Relaxed crystal structures

Ti8NiCu3 (P4/mmm), relaxed in r2SCAN:
{"group": "P4/mmm", "cell": {"a": 2.94, "c": 20.867}, "sites": [["Ti", "2g", 0, 0, 0.1641], ["Ti", "2g", 0, 0, 0.3279], ["Ti", "2h", 0.5, 0.5, 0.0746], ["Ti", "2h", 0.5, 0.5, 0.4181], ["Ni", "1a", 0, 0, 0], ["Cu", "1b", 0, 0, 0.5], ["Cu", "2h", 0.5, 0.5, 0.2459]]}

KTi2As2O (P4/mmm), no spin, relaxed in r2SCAN:
{"group": "P4/mmm", "cell": {"a": 4.027, "c": 7.426}, "sites": [["K", "1a", 0, 0, 0], ["Ti", "2e", 0, 0.5, 0.5], ["As", "2h", 0.5, 0.5, 0.2646], ["O", "1b", 0, 0, 0.5]]}

BaTi2As2O (P4/mmm), relaxed in LDA:
{"group": "P4/mmm", "cell": {"a": 3.967, "c": 7.138}, "sites": [["Ba", "1a", 0, 0, 0], ["Ti", "2e", 0, 0.5, 0.5], ["As", "2h", 0.5, 0.5, 0.2549], ["O", "1b", 0, 0, 0.5]]}

Ti4CuAg (P4/mmm), relaxed in r2SCAN:
{"group": "P4/mmm", "cell": {"a": 2.934, "c": 11.245}, "sites": [["Ti", "2g", 0, 0, 0.3186], ["Ti", "2h", 0.5, 0.5, 0.152], ["Cu", "1a", 0, 0, 0], ["Ag", "1d", 0.5, 0.5, 0.5]]}

VIr (P4/mmm), no spin, relaxed in r2SCAN:
{"group": "P4/mmm", "cell": {"a": 2.74, "c": 3.635}, "sites": [["V", "1a", 0, 0, 0], ["Ir", "1d", 0.5, 0.5, 0.5]]}
